Relaxed point defects in AlCd4Se16Mg10Tl2In (Pm)

Each is one defect in a periodic cell, named by the atoms that it adds and removes. Nearby atoms may have rearranged, and its site needn't be the most stable one. Unless it was free, the lattice is the bulk crystal's, which may come from another functional.

One Cd vacancy (Al4Cd15In4Mg40Se64Tl8), relaxed in r2SCAN:
135
Lattice="7.2618 -8.3645 0.0017 7.2618 8.3645 0.0017 -0.0463 0 30.7178" pbc="T T T"
Cd 5.447 -6.273 1.401
Cd 5.38 -1.969 1.477
Cd 5.38 6.151 1.477
Al 9.184 -4.142 1.564
Al 1.922 -0.04 1.562
Al 9.186 0.077 1.579
Al 9.186 4.105 1.579
Se 8.022 2.091 2.437
Se 8.002 -6.273 2.468
Se 7.994 -2.025 2.481
Se 4.126 0.142 2.457
Se 4.126 4.04 2.457
Se 7.994 6.207 2.481
Se 4.176 -4.168 2.565
Se 11.438 -0.014 2.566
Mg 4.207 0.012 5.003
Mg 7.865 2.091 5.017
Mg 4.207 4.17 5.003
Mg 7.874 -6.273 5.078
Mg 4.222 -4.179 5.139
Mg 7.866 -2.075 5.09
Mg 11.484 -0.003 5.141
Mg 7.866 6.257 5.09
Se 9.063 -4.176 5.915
Se 5.44 -2.066 5.932
Se 1.801 -0.007 5.913
Se 9.059 0.015 5.938
Se 5.445 2.091 5.913
Se 9.059 4.168 5.938
Se 5.44 6.248 5.932
Se 5.461 -6.273 5.96
Mg 5.433 -6.273 8.534
Mg 5.423 -2.078 8.508
Mg 5.423 2.091 8.481
Mg 5.423 6.261 8.508
Cd 9.069 -4.181 8.56
Cd 1.808 -0.002 8.558
Cd 9.061 0.006 8.581
Cd 9.061 4.176 8.581
Se 7.787 -6.273 9.519
Se 4.288 -4.176 9.453
Se 7.774 -2.094 9.512
Se 4.286 0.008 9.455
Se 11.55 -0.007 9.455
Se 7.763 2.091 9.521
Se 4.286 4.174 9.455
Se 7.774 6.276 9.512
Mg 4.227 -4.179 12.025
Mg 4.224 0.003 12.025
Mg 11.489 -0.003 12.027
Mg 4.224 4.179 12.025
Mg 7.84 -6.273 12.078
Mg 7.837 -2.09 12.071
Mg 7.835 2.091 12.077
Mg 7.837 6.273 12.071
Se 6.629 -4.181 13.04
Se 3.008 -2.09 12.974
Se 10.27 -2.092 12.975
Se 6.627 0 13.038
Se 13.891 -0.001 13.042
Se 3.008 2.091 12.986
Se 10.273 2.091 12.972
Se 6.627 4.183 13.038
Tl 9.075 -4.181 15.348
Tl 5.401 -2.082 15.349
Tl 1.813 -0.001 15.346
Tl 9.065 0.001 15.343
Tl 12.662 2.091 15.342
Tl 9.065 4.181 15.343
Tl 12.663 -2.1 15.351
Tl 5.4 2.091 15.366
Se 7.854 -6.273 17.687
Se 4.203 -4.182 17.716
Se 7.833 -2.077 17.689
Se 11.464 0 17.718
Se 7.835 2.091 17.696
Se 7.833 6.259 17.689
Se 4.201 0.005 17.751
Se 4.201 4.177 17.751
Mg 6.631 -4.181 18.621
Mg 13.893 -0.001 18.622
Mg 2.984 -2.095 18.658
Mg 10.246 -2.087 18.66
Mg 6.625 0.009 18.666
Mg 2.991 2.091 18.7
Mg 10.251 2.091 18.656
Mg 6.625 4.173 18.666
Se 6.686 -4.184 21.185
Se 2.922 -2.093 21.229
Se 10.184 -2.089 21.231
Se 6.672 0.017 21.25
Se 13.947 0.002 21.187
Se 10.194 2.091 21.226
Se 6.672 4.165 21.25
Se 2.938 2.091 21.292
Cd 5.392 -2.106 22.144
Cd 12.654 -2.076 22.145
Cd 12.664 2.091 22.148
Mg 9.037 -4.17 22.17
Mg 1.775 -0.013 22.169
Mg 9.058 0.005 22.162
Cd 5.391 2.091 22.24
Mg 9.058 4.178 22.162
Se 9.02 -4.157 24.736
Se 1.759 -0.025 24.734
Se 9.066 0.007 24.726
Se 9.066 4.175 24.726
Se 5.409 -6.273 24.791
Se 5.389 -2.099 24.792
Se 12.65 -2.084 24.793
Se 5.385 2.091 24.999
Mg 6.612 -4.182 25.631
Mg 6.686 -0.078 25.614
Mg 13.874 0 25.633
Mg 2.848 2.091 25.646
Mg 6.686 4.26 25.614
Mg 2.975 -2.098 25.658
Mg 10.237 -2.085 25.66
Mg 10.257 2.091 25.656
Se 6.649 -4.173 28.2
Se 2.941 -2.11 28.208
Se 10.203 -2.072 28.21
Se 6.717 -0.069 28.224
Se 13.911 -0.009 28.202
Se 2.83 2.091 28.248
In 5.352 2.091 28.189
Se 10.261 2.091 28.205
Se 6.717 4.252 28.224
In 12.66 2.091 29.385
In 5.302 -2.162 29.451
In 12.563 -2.02 29.453
Cd 9.002 -4.038 29.679
Cd 1.74 -0.145 29.677
Cd 9.231 0.044 29.685
Cd 9.231 4.138 29.685
